Relaxed point defects in Cu2GeTe2S (Imm2)

Each is one defect in a periodic cell, named by the atoms that it adds and removes. Nearby atoms may have rearranged, and its site needn't be the most stable one. Unless it was free, the lattice is the bulk crystal's, which may come from another functional.

One S vacancy (Cu16Ge8S7Te16), relaxed in r2SCAN:
47
Lattice="8.3193 0 -5.5923 -16.6387 0 0 0 12.2586 0" pbc="T T T"
Cu -8.319 4.277 -5.529
Cu -8.319 7.981 -5.529
Ge -8.319 0 -5.43
Ge -4.15 0 -5.399
Ge 0 0 -5.404
Ge 4.15 0 -5.399
Cu 0 3.825 -5.293
Cu 0 8.433 -5.293
S -10.377 0 -4.155
S -6.262 0 -4.155
Te -2.174 4.033 -4.158
Te 2.174 4.033 -4.158
Te -2.174 8.225 -4.158
Te 2.174 8.225 -4.158
S -2.102 0 -4.134
S 2.102 0 -4.134
Te -10.408 4.135 -4.069
Te -6.23 4.135 -4.069
Te -10.408 8.123 -4.069
Te -6.23 8.123 -4.069
Cu -10.413 1.87 -2.888
Cu -6.226 1.87 -2.888
Cu -10.413 10.388 -2.888
Cu -6.226 10.388 -2.888
Cu -2.089 1.832 -2.801
Cu 2.089 1.832 -2.801
Cu -2.089 10.427 -2.801
Cu 2.089 10.427 -2.801
Ge -2.029 6.129 -2.616
Ge 2.029 6.129 -2.616
Ge -10.336 6.129 -2.25
Ge -6.303 6.129 -2.25
Te -12.452 2.087 -1.374
Te -8.319 2.061 -1.447
Te -4.187 2.087 -1.374
Te 0 2.114 -1.358
Te 0 10.145 -1.358
Te -12.452 10.172 -1.374
Te -8.319 10.198 -1.447
Te -4.187 10.172 -1.374
S -12.649 6.129 -1.328
S -3.99 6.129 -1.328
S 0 6.129 -1.249
Cu -12.561 4.277 -0.056
Cu -4.077 4.277 -0.056
Cu -12.561 7.982 -0.056
Cu -4.077 7.982 -0.056
